Relaxed structures from a DFT study of these cases:
- an N dangling bond (backed by three Ga) with added H near the interface of SiO2 on the polar faces of GaN
- an N dangling bond (backed by three Ga) near the interface of SiO2 on the polar faces of GaN

They can include metastable forms and reference structures, such as a clean host or a free molecule. Learned potentials proposed many of the starting structures, and made any amorphous part.

A periodic cell (Ga79H5N75O73Si33, charge -1), relaxed in r2SCAN:
265
Lattice="11.4786 0 0 -0.4415 11.4701 0 0.483 -0.349 25.1699" pbc="T T T"
N 8.459 7.217 0.516
N 2.308 8.845 0.451
N 4.59 11.124 0.617
N 9.381 4.199 0.703
N 3.219 5.733 0.71
N 0.12 6.48 0.729
N 5.413 8.021 0.7
N 1.878 0.47 0.846
N 6.25 4.891 0.755
N 10.708 9.569 0.831
N 10.319 1.197 0.916
N 7.198 1.938 0.91
N 1.001 3.471 0.932
N 7.719 10.367 0.856
N 4.11 2.733 0.981
Ga 4.069 9.355 1.226
Ga 8.021 5.439 1.269
Ga 1.881 7.054 1.269
Ga 10.263 7.734 1.253
Ga 7.2 8.559 1.333
Ga 1.029 10.103 1.312
Ga 6.756 0.127 1.393
Ga 3.702 0.9 1.35
Ga 8.988 2.447 1.435
Ga 2.697 3.978 1.412
Ga 11.17 4.699 1.351
Ga 4.984 6.201 1.372
Ga 0.576 1.77 1.492
Ga 5.871 3.195 1.531
Ga 9.461 10.906 1.496
N 4.09 9.324 3.23
N 3.675 0.894 3.34
N 8.051 5.505 3.265
N 4.984 6.265 3.318
N 1.897 7.049 3.26
N 10.248 7.786 3.25
N 7.188 8.543 3.289
N 1.021 10.071 3.284
N 6.749 0.127 3.357
N 0.575 1.659 3.449
N 8.95 2.445 3.397
N 5.87 3.196 3.449
N 2.789 3.987 3.394
N 11.123 4.748 3.356
N 9.412 10.85 3.425
Ga 0.998 3.48 3.945
Ga 3.214 5.769 3.949
Ga 0.114 6.526 3.905
Ga 8.507 7.266 3.935
Ga 5.411 8.054 3.921
Ga 2.344 8.816 3.928
Ga 10.741 9.547 3.943
Ga 1.905 0.38 3.965
Ga 10.289 1.175 4.025
Ga 7.193 1.908 4.01
Ga 4.079 2.689 4.002
Ga 9.372 4.25 3.967
Ga 6.31 5.004 3.979
Ga 7.634 10.321 3.971
Ga 4.538 11.087 3.96
N 1.897 0.378 5.931
N 0.995 3.464 5.917
N 9.362 4.245 5.929
N 6.301 5.005 5.935
N 3.229 5.769 5.907
N 0.126 6.53 5.891
N 8.503 7.279 5.908
N 5.425 8.051 5.902
N 2.349 8.829 5.899
N 10.745 9.559 5.906
N 7.633 10.323 5.934
N 4.545 11.089 5.933
N 10.279 1.163 5.983
N 7.172 1.915 5.954
N 4.079 2.69 5.965
Ga 0.594 1.678 6.549
Ga 8.937 2.453 6.54
Ga 2.744 3.993 6.54
Ga 11.149 4.729 6.515
Ga 1.905 7.039 6.505
Ga 10.269 7.792 6.536
Ga 9.413 10.821 6.545
Ga 6.754 0.129 6.568
Ga 3.651 0.893 6.555
Ga 5.856 3.217 6.554
Ga 8.05 5.51 6.592
Ga 4.981 6.273 6.572
Ga 7.186 8.547 6.569
Ga 4.11 9.311 6.57
Ga 1.014 10.081 6.572
N 1.929 7.043 8.44
N 6.764 0.134 8.533
N 3.644 0.897 8.515
N 0.606 1.665 8.522
N 8.919 2.449 8.475
N 5.845 3.225 8.51
N 2.718 4.008 8.496
N 11.14 4.712 8.474
N 4.989 6.27 8.543
N 10.26 7.795 8.498
N 7.196 8.554 8.543
N 9.433 10.806 8.503
N 8.031 5.507 8.565
N 4.126 9.311 8.555
N 1.015 10.086 8.559
Ga 10.269 1.17 9.013
Ga 0.158 6.516 8.996
Ga 7.163 1.944 9.133
Ga 4.048 2.726 9.059
Ga 9.373 4.217 9.126
Ga 2.333 8.791 9.143
Ga 4.545 11.127 9.125
Ga 1.905 0.393 9.219
Ga 0.976 3.458 9.173
Ga 6.263 4.981 9.239
Ga 3.213 5.768 9.175
Ga 8.51 7.281 9.2
Ga 5.459 8.023 9.207
Ga 10.746 9.54 9.205
Ga 7.673 10.337 9.17
N 10.233 1.18 10.897
N 3.986 2.756 10.949
N 0.223 6.518 10.866
N 7.124 1.952 11.087
N 9.356 4.202 11.071
N 3.225 5.762 11.104
N 2.372 8.795 11.097
N 7.739 10.363 11.124
N 4.534 11.146 11.115
N 0.901 3.429 11.208
N 8.508 7.266 11.185
N 5.485 8.047 11.236
N 1.927 0.402 11.289
N 6.214 4.952 11.259
N 10.79 9.483 11.253
Ga 4.127 9.336 11.481
Ga 11.105 4.838 11.599
Ga 6.798 0.156 11.704
Ga 3.744 1.043 11.733
Ga 0.437 1.575 11.693
Ga 8.921 2.411 11.667
Ga 5.718 3.116 11.724
Ga 10.349 7.593 11.665
Ga 9.538 10.903 11.681
Ga 2.717 3.996 11.792
Ga 8.016 5.444 11.768
Ga 1.892 6.995 11.786
Ga 7.27 8.615 11.892
Ga 1.094 10.031 11.918
Ga 4.912 6.263 11.959
O 10.636 6.032 13.06
O 10.952 0.314 13.194
O 4.881 2.042 13.21
H 2.727 3.936 13.318
H 1.68 6.93 13.295
O 6.647 -0.157 13.449
O 8.938 1.99 13.435
O 8.181 5.301 13.562
O 7.4 8.938 13.69
O 1.464 9.769 13.668
O 4.799 6.368 13.79
Si 9.604 5.575 14.241
Si 9.821 0.924 14.256
Si 7.07 10.358 14.409
Si 4.959 2.424 14.81
O 8.492 11.122 14.763
O 6.058 3.638 14.871
O 3.17 8.083 14.908
Si 2.385 9.498 14.946
O 10.133 4.248 14.973
O 3.542 10.65 14.961
Si 3.931 6.671 15.119
O 3.51 2.914 15.335
O 2.813 5.489 15.325
O 9.623 6.829 15.269
O 10.581 1.677 15.471
O 5.432 1.202 15.748
O 0.978 3.502 15.682
O 6.096 10.238 15.715
Si 10.89 3.202 15.938
Si 2.491 4.023 15.932
O 7.367 5.846 16.026
Si 4.734 11.082 15.982
Si 6.777 4.317 16.159
O 1.535 9.564 16.307
Si 8.519 6.948 16.432
O 4.785 6.784 16.535
O 8.187 8.527 16.649
O 7.905 3.299 16.699
O 10.5 9.879 16.855
O 5.623 4.441 17.297
O 10.35 3.348 17.477
O 2.623 4.107 17.517
Si 0.491 9.589 17.513
Si 9.019 9.656 17.485
O 4.224 10.801 17.489
O 8.104 10.979 17.674
Si 5.267 5.933 17.853
O 9.115 6.471 17.858
Si 8.816 3.205 18.047
O 0.509 8.157 18.292
O 0.914 10.786 18.538
O 6.6 6.433 18.678
O 8.563 1.822 18.823
Si 2.742 4.861 18.924
O 4.059 5.816 18.914
Si 4.867 -0.181 19.023
Si 8.002 0.317 18.989
O 9.365 9.199 19.006
O 6.412 0.272 19.136
O 8.352 4.368 19.086
Si 8.135 5.978 19.058
O 1.45 5.797 19.194
O 3.984 1.159 19.27
Si 0.983 7.297 19.589
O 2.902 3.652 19.961
O 4.018 10.045 20.004
Si 1.194 -0.145 20.071
O 2.266 8.046 20.216
O 1.646 1.395 20.281
Si 3.126 2.093 20.297
O 8.14 11.08 20.332
O 8.597 6.634 20.446
Si 9.426 10.107 20.359
O 10.687 11.106 20.468
O 11.224 7.139 20.642
Si 2.867 9.364 20.945
O 1.674 10.451 21.06
Si 9.766 7.368 21.303
O 9.477 8.956 21.473
O 3.972 2.182 21.662
O 5.351 0.03 22.337
O 3.249 8.896 22.453
Si 4.835 1.47 22.814
O 9.646 6.763 22.816
O 5.733 8.965 23.416
O 4.939 4.482 23.495
O 11.03 4.635 23.509
O 2.356 5.087 23.484
O 1.126 7.637 23.526
O 1.12 1.107 23.627
O 6.054 2.234 23.568
O 9.794 2.236 23.62
O 8.363 4.408 23.633
O 6.98 6.574 23.66
O 7.782 -0.241 23.814
O 4.288 6.916 23.811
O 8.326 8.649 23.836
Si 2.306 8.678 23.787
Ga 5.595 10.704 23.799
O 9.908 10.669 23.833
Ga 0.787 5.865 23.948
Si 8.531 7.063 23.95
O 1.696 10.185 23.883
O 3.707 1.034 23.954
Ga 6.609 3.998 23.978
Ga 10.884 0.912 24.118
Si 9.802 3.776 24.051
Si 3.783 5.381 24.084
Si 5.741 7.565 24.1
Si 2.312 0.28 24.254
Si 8.448 10.184 24.256
H 11.136 9.341 24.984
H 7.653 1.556 25.054
H 4.656 2.406 25.135

A periodic cell (Ga79H5N75O73Si33, charge +1), relaxed in r2SCAN:
265
Lattice="11.4786 0 0 -0.4415 11.4701 0 0.483 -0.349 25.1699" pbc="T T T"
N 2.317 8.867 0.438
N 8.473 7.224 0.509
N 4.609 11.133 0.606
N 9.388 4.203 0.705
N 6.261 4.901 0.745
N 3.236 5.752 0.714
N 0.13 6.502 0.715
N 5.425 8.031 0.688
N 10.724 9.582 0.831
N 7.735 10.374 0.848
N 1.904 0.48 0.859
N 10.328 1.202 0.92
N 7.211 1.943 0.901
N 4.126 2.74 0.966
N 1.015 3.491 1.064
Ga 10.264 7.755 1.25
Ga 4.086 9.366 1.216
Ga 3.735 0.899 1.35
Ga 11.131 4.76 1.337
Ga 8.024 5.456 1.265
Ga 1.893 7.08 1.258
Ga 7.212 8.567 1.324
Ga 1.043 10.105 1.319
Ga 6.772 0.13 1.387
Ga 8.99 2.45 1.436
Ga 2.779 4.015 1.42
Ga 5.011 6.225 1.368
Ga 0.579 1.718 1.503
Ga 5.896 3.206 1.523
Ga 9.466 10.901 1.499
N 1.912 7.06 3.248
N 10.263 7.79 3.244
N 4.105 9.33 3.221
N 6.765 0.132 3.348
N 3.692 0.902 3.335
N 11.156 4.743 3.341
N 8.069 5.509 3.258
N 5 6.271 3.313
N 7.203 8.548 3.279
N 1.035 10.08 3.284
N 8.964 2.449 3.394
N 5.884 3.203 3.439
N 2.789 3.991 3.39
N 9.428 10.855 3.423
N 0.59 1.679 3.451
Ga 3.233 5.794 3.944
Ga 0.135 6.549 3.899
Ga 8.519 7.274 3.936
Ga 5.428 8.064 3.921
Ga 2.365 8.829 3.929
Ga 10.755 9.553 3.948
Ga 1.932 0.378 3.969
Ga 10.29 1.174 4.032
Ga 7.201 1.909 4.01
Ga 4.105 2.684 4.004
Ga 1.014 3.487 3.987
Ga 9.377 4.251 3.961
Ga 6.326 5.01 3.98
Ga 7.646 10.324 3.973
Ga 4.559 11.089 3.96
N 1.91 0.386 5.926
N 7.189 1.92 5.948
N 1.013 3.466 5.932
N 9.389 4.249 5.918
N 6.319 5.008 5.93
N 3.242 5.766 5.898
N 0.142 6.525 5.879
N 8.519 7.282 5.901
N 5.439 8.054 5.896
N 2.365 8.832 5.895
N 10.762 9.561 5.903
N 7.649 10.327 5.929
N 4.56 11.095 5.926
N 10.3 1.167 5.979
N 4.092 2.698 5.957
Ga 8.952 2.455 6.542
Ga 11.164 4.736 6.531
Ga 1.92 7.045 6.501
Ga 10.281 7.797 6.537
Ga 6.77 0.131 6.573
Ga 3.669 0.895 6.56
Ga 0.609 1.674 6.571
Ga 5.876 3.221 6.558
Ga 2.768 3.997 6.557
Ga 8.067 5.517 6.593
Ga 5.002 6.278 6.572
Ga 7.201 8.551 6.573
Ga 4.128 9.316 6.574
Ga 1.029 10.083 6.579
Ga 9.427 10.819 6.551
N 1.945 7.042 8.437
N 6.781 0.135 8.53
N 3.66 0.9 8.513
N 0.623 1.667 8.528
N 8.938 2.452 8.469
N 5.86 3.225 8.505
N 2.734 4.008 8.504
N 11.159 4.712 8.48
N 5.002 6.27 8.54
N 10.28 7.795 8.492
N 7.213 8.554 8.538
N 4.144 9.313 8.549
N 9.451 10.807 8.5
N 8.05 5.506 8.557
N 1.032 10.091 8.557
Ga 10.284 1.169 9.023
Ga 0.173 6.521 8.999
Ga 7.18 1.943 9.137
Ga 4.07 2.723 9.068
Ga 9.387 4.218 9.134
Ga 2.354 8.799 9.142
Ga 4.563 11.129 9.134
Ga 1.924 0.395 9.239
Ga 0.992 3.454 9.195
Ga 6.281 4.98 9.243
Ga 3.231 5.771 9.175
Ga 8.527 7.282 9.202
Ga 5.477 8.027 9.212
Ga 10.763 9.542 9.214
Ga 7.69 10.338 9.175
N 10.249 1.181 10.898
N 0.244 6.519 10.868
N 4.003 2.756 10.952
N 7.142 1.953 11.084
N 9.376 4.203 11.071
N 3.242 5.759 11.11
N 2.391 8.796 11.094
N 7.757 10.363 11.121
N 4.552 11.148 11.116
N 0.918 3.426 11.222
N 8.527 7.267 11.178
N 5.502 8.048 11.231
N 1.947 0.406 11.291
N 6.234 4.951 11.252
N 10.807 9.483 11.253
Ga 4.148 9.339 11.497
Ga 11.121 4.839 11.614
Ga 6.819 0.157 11.711
Ga 0.446 1.563 11.726
Ga 8.938 2.413 11.674
Ga 5.74 3.115 11.736
Ga 10.363 7.594 11.68
Ga 9.552 10.905 11.688
Ga 3.768 1.044 11.756
Ga 2.737 3.99 11.789
Ga 8.035 5.446 11.772
Ga 1.912 7.004 11.767
Ga 7.289 8.615 11.896
Ga 1.11 10.035 11.924
Ga 4.943 6.264 11.963
O 10.655 6.05 13.055
O 10.988 0.336 13.188
O 4.902 2.04 13.206
H 2.758 3.931 13.318
H 1.698 6.926 13.286
O 6.664 -0.17 13.449
O 8.953 1.985 13.434
O 8.206 5.303 13.558
O 7.42 8.929 13.688
O 1.484 9.77 13.665
O 4.834 6.361 13.783
Si 9.626 5.58 14.246
Si 9.844 0.928 14.261
Si 7.095 10.351 14.412
O 8.527 11.11 14.738
Si 4.984 2.425 14.814
O 6.083 3.638 14.863
O 10.17 4.245 14.947
O 3.184 8.07 14.862
Si 2.411 9.493 14.942
O 3.574 10.637 14.955
Si 3.954 6.667 15.106
O 3.531 2.916 15.323
O 2.83 5.482 15.283
O 9.65 6.831 15.27
O 10.599 1.679 15.473
O 5.454 1.198 15.741
O 1.004 3.496 15.676
O 6.126 10.239 15.719
Si 10.914 3.207 15.935
Si 2.511 4.025 15.922
O 7.392 5.851 16.019
Si 4.759 11.078 15.982
Si 6.801 4.322 16.154
O 1.57 9.546 16.306
Si 8.543 6.953 16.432
O 4.794 6.786 16.524
O 8.215 8.533 16.642
O 7.929 3.304 16.692
O 10.532 9.874 16.85
O 5.642 4.45 17.287
O 10.372 3.365 17.469
O 2.65 4.141 17.503
Si 0.522 9.588 17.51
Si 9.05 9.657 17.481
O 4.244 10.804 17.488
O 8.142 10.984 17.668
Si 5.292 5.941 17.846
O 9.141 6.478 17.858
Si 8.839 3.213 18.042
O 0.544 8.165 18.305
O 0.945 10.791 18.53
O 6.625 6.443 18.669
O 8.593 1.828 18.818
Si 2.773 4.878 18.918
O 4.088 5.833 18.913
Si 4.899 -0.177 19.019
Si 8.034 0.323 18.98
O 9.396 9.198 19.003
O 6.443 0.274 19.128
O 8.372 4.373 19.084
Si 8.157 5.982 19.053
O 1.483 5.806 19.213
O 4.015 1.16 19.282
Si 1.012 7.305 19.6
O 2.938 3.662 19.947
O 4.053 10.052 20.01
Si 1.217 -0.132 20.055
O 1.657 1.412 20.266
Si 3.14 2.103 20.279
O 2.285 8.057 20.254
O 8.17 11.087 20.328
O 8.617 6.633 20.45
Si 9.451 10.11 20.351
O 10.718 11.103 20.476
O 11.252 7.141 20.655
Si 2.891 9.39 20.942
O 1.709 10.487 21.061
Si 9.787 7.375 21.291
O 9.496 8.961 21.475
O 3.954 2.191 21.674
O 5.399 0.06 22.317
O 3.264 8.956 22.476
Si 4.843 1.483 22.797
O 9.678 6.765 22.818
O 5.752 8.973 23.407
O 4.938 4.476 23.499
O 11.067 4.61 23.538
O 2.348 5.062 23.547
O 1.137 7.658 23.513
O 9.785 2.233 23.639
O 6.051 2.251 23.578
O 8.38 4.422 23.63
O 1.146 1.215 23.747
O 6.995 6.575 23.655
O 7.808 -0.228 23.81
O 4.3 6.918 23.798
Si 2.3 8.718 23.777
O 8.341 8.653 23.831
Ga 5.622 10.713 23.775
O 9.937 10.671 23.841
Ga 0.78 5.903 23.914
Si 8.55 7.067 23.934
O 1.642 10.213 23.887
O 3.735 1.008 23.952
Si 9.808 3.779 24.044
Ga 6.624 4.023 23.96
Ga 10.886 0.913 24.103
Si 3.795 5.392 24.082
Si 5.756 7.571 24.084
Si 8.466 10.187 24.246
Si 2.33 0.293 24.265
H 7.671 1.561 25.044
H 11.152 9.357 24.984
H 4.686 2.415 25.119

A periodic cell (Ga79H5N75O73Si33, charge -1), relaxed in HSE06:
265
Lattice="11.4786 0 0 -0.4415 11.4701 0 0.483 -0.349 25.1699" pbc="T T T"
N 8.462 7.223 0.521
N 2.314 8.848 0.464
N 4.593 11.127 0.631
N 9.384 4.204 0.713
N 3.225 5.736 0.717
N 0.126 6.483 0.74
N 5.417 8.025 0.713
N 6.252 4.893 0.763
N 10.713 9.573 0.839
N 1.884 0.47 0.857
N 10.32 1.201 0.925
N 7.201 1.941 0.922
N 7.721 10.368 0.871
N 4.114 2.733 0.989
N 1.004 3.475 0.962
Ga 4.073 9.359 1.236
Ga 8.022 5.443 1.271
Ga 1.886 7.056 1.277
Ga 10.268 7.738 1.259
Ga 7.203 8.56 1.339
Ga 1.034 10.104 1.318
Ga 6.759 0.131 1.403
Ga 3.705 0.902 1.362
Ga 8.991 2.452 1.442
Ga 2.704 3.981 1.419
Ga 11.172 4.704 1.361
Ga 4.988 6.204 1.378
Ga 0.578 1.77 1.498
Ga 5.874 3.198 1.538
Ga 9.466 10.909 1.501
N 4.093 9.326 3.237
N 3.677 0.897 3.348
N 8.053 5.509 3.267
N 4.987 6.269 3.323
N 1.901 7.052 3.265
N 10.25 7.79 3.255
N 7.19 8.545 3.293
N 1.024 10.072 3.289
N 6.751 0.13 3.364
N 8.953 2.449 3.402
N 2.794 3.991 3.4
N 11.124 4.753 3.364
N 9.415 10.852 3.429
N 0.577 1.66 3.454
N 5.873 3.199 3.454
Ga 1.001 3.483 3.94
Ga 0.117 6.531 3.907
Ga 8.509 7.269 3.937
Ga 5.414 8.057 3.925
Ga 2.347 8.819 3.931
Ga 10.743 9.551 3.945
Ga 1.907 0.382 3.967
Ga 10.291 1.178 4.026
Ga 7.195 1.912 4.012
Ga 4.082 2.692 4.005
Ga 9.373 4.254 3.969
Ga 6.313 5.007 3.98
Ga 3.218 5.772 3.952
Ga 7.637 10.324 3.973
Ga 4.541 11.089 3.964
N 1.898 0.38 5.931
N 0.997 3.467 5.914
N 9.363 4.249 5.929
N 6.303 5.008 5.934
N 3.23 5.773 5.907
N 0.127 6.534 5.892
N 8.505 7.281 5.908
N 5.426 8.054 5.904
N 2.351 8.832 5.901
N 10.747 9.561 5.906
N 7.635 10.326 5.934
N 4.547 11.091 5.935
N 10.28 1.166 5.983
N 7.174 1.919 5.954
N 4.081 2.693 5.965
Ga 0.596 1.682 6.543
Ga 8.938 2.456 6.536
Ga 2.745 3.996 6.536
Ga 11.151 4.732 6.51
Ga 1.906 7.042 6.503
Ga 10.27 7.795 6.535
Ga 9.415 10.823 6.541
Ga 6.756 0.132 6.563
Ga 3.652 0.896 6.552
Ga 5.858 3.221 6.551
Ga 8.052 5.513 6.59
Ga 4.982 6.275 6.569
Ga 7.188 8.55 6.566
Ga 4.112 9.313 6.569
Ga 1.015 10.083 6.569
N 1.927 7.045 8.437
N 6.765 0.137 8.526
N 3.644 0.9 8.51
N 0.607 1.668 8.516
N 8.92 2.453 8.469
N 5.845 3.229 8.505
N 2.718 4.011 8.49
N 11.14 4.715 8.468
N 4.989 6.272 8.538
N 10.26 7.798 8.495
N 7.197 8.556 8.538
N 9.434 10.809 8.498
N 8.03 5.51 8.56
N 4.127 9.313 8.553
N 1.015 10.089 8.552
Ga 10.27 1.173 9.001
Ga 4.048 2.73 9.049
Ga 0.157 6.517 8.989
Ga 7.164 1.948 9.123
Ga 9.373 4.221 9.117
Ga 2.331 8.794 9.135
Ga 4.547 11.132 9.115
Ga 1.905 0.395 9.209
Ga 0.976 3.461 9.164
Ga 6.264 4.984 9.234
Ga 3.213 5.77 9.166
Ga 8.51 7.284 9.193
Ga 5.461 8.023 9.198
Ga 10.747 9.543 9.198
Ga 7.673 10.34 9.16
N 10.234 1.183 10.883
N 3.986 2.759 10.938
N 0.218 6.52 10.86
N 7.123 1.956 11.075
N 9.354 4.205 11.061
N 3.225 5.765 11.095
N 2.371 8.801 11.087
N 7.74 10.369 11.112
N 4.533 11.15 11.102
N 0.897 3.432 11.195
N 8.507 7.271 11.177
N 5.483 8.051 11.224
N 10.79 9.486 11.243
N 1.927 0.404 11.278
N 6.214 4.955 11.253
Ga 4.126 9.339 11.453
Ga 8.922 2.414 11.649
Ga 11.101 4.842 11.59
Ga 6.797 0.16 11.688
Ga 3.743 1.046 11.713
Ga 0.438 1.579 11.671
Ga 5.717 3.118 11.71
Ga 10.347 7.598 11.651
Ga 9.539 10.908 11.665
Ga 2.714 3.998 11.774
Ga 8.019 5.448 11.761
Ga 1.891 6.999 11.769
Ga 7.268 8.622 11.878
Ga 1.093 10.033 11.912
Ga 4.91 6.267 11.951
O 10.629 6.034 13.051
O 10.947 0.318 13.174
O 4.873 2.058 13.2
H 2.718 3.929 13.305
H 1.672 6.937 13.284
O 6.642 -0.147 13.432
O 8.949 1.997 13.415
O 8.186 5.3 13.553
O 7.391 8.957 13.671
O 1.474 9.766 13.66
O 4.779 6.381 13.78
Si 9.821 0.929 14.236
Si 9.604 5.574 14.235
Si 7.065 10.374 14.39
O 8.487 11.134 14.739
Si 4.945 2.422 14.802
O 6.048 3.629 14.883
O 3.146 8.067 14.926
Si 2.373 9.485 14.949
O 10.138 4.252 14.971
O 3.537 10.626 14.976
Si 3.918 6.662 15.115
O 3.498 2.911 15.328
O 2.804 5.476 15.308
O 9.61 6.82 15.27
O 10.581 1.678 15.45
O 5.406 1.194 15.733
O 0.972 3.495 15.687
O 6.098 10.251 15.699
Si 10.884 3.198 15.931
Si 2.481 4.019 15.926
O 7.36 5.83 16.029
Si 4.73 11.076 15.979
Si 6.769 4.304 16.168
O 1.512 9.557 16.299
Si 8.511 6.93 16.435
O 4.774 6.759 16.531
O 7.898 3.289 16.705
O 8.181 8.505 16.665
O 10.488 9.854 16.858
O 5.621 4.429 17.307
O 10.34 3.331 17.468
O 2.616 4.119 17.508
Si 0.48 9.573 17.512
Si 9.011 9.636 17.494
O 4.243 10.798 17.493
O 8.102 10.959 17.683
Si 5.262 5.92 17.853
O 9.106 6.447 17.857
Si 8.812 3.191 18.046
O 0.513 8.143 18.293
O 0.898 10.772 18.532
O 6.596 6.416 18.679
O 8.559 1.807 18.817
Si 2.741 4.852 18.922
O 4.057 5.805 18.915
Si 4.876 -0.198 19.03
Si 8.005 0.303 18.993
O 9.367 9.191 19.012
O 8.352 4.35 19.089
Si 8.129 5.958 19.058
O 6.419 0.25 19.153
O 1.451 5.784 19.208
O 3.996 1.139 19.283
Si 0.979 7.284 19.593
O 2.905 3.632 19.942
O 4.022 10.025 20.003
Si 1.196 -0.158 20.063
O 2.26 8.034 20.22
O 1.651 1.379 20.268
Si 3.129 2.078 20.293
O 8.154 11.079 20.335
O 8.595 6.619 20.442
Si 9.43 10.098 20.361
O 10.695 11.088 20.476
O 11.216 7.131 20.64
Si 2.868 9.349 20.942
O 1.681 10.44 21.045
Si 9.758 7.358 21.298
O 9.47 8.945 21.47
O 3.961 2.177 21.664
O 5.354 0.044 22.358
O 3.246 8.887 22.45
Si 4.828 1.48 22.821
O 9.629 6.766 22.814
O 5.728 8.973 23.438
O 4.955 4.52 23.493
O 11.029 4.651 23.526
O 2.367 5.091 23.498
O 1.14 7.638 23.549
O 1.122 1.096 23.649
O 9.809 2.249 23.629
O 6.036 2.256 23.573
O 8.366 4.413 23.651
O 6.978 6.585 23.673
O 7.783 -0.237 23.841
O 4.282 6.936 23.834
Si 2.322 8.674 23.798
O 8.323 8.655 23.848
Ga 5.598 10.712 23.813
O 1.725 10.185 23.893
O 9.903 10.673 23.857
O 3.705 1.044 23.965
Ga 6.611 4.01 23.983
Ga 0.8 5.866 23.961
Si 8.528 7.07 23.956
Ga 10.884 0.915 24.127
Si 9.806 3.786 24.063
Si 3.791 5.395 24.094
Si 5.742 7.573 24.116
Si 2.321 0.278 24.268
Si 8.446 10.186 24.275
H 11.139 9.346 24.995
H 7.657 1.555 25.068
H 4.66 2.398 25.144
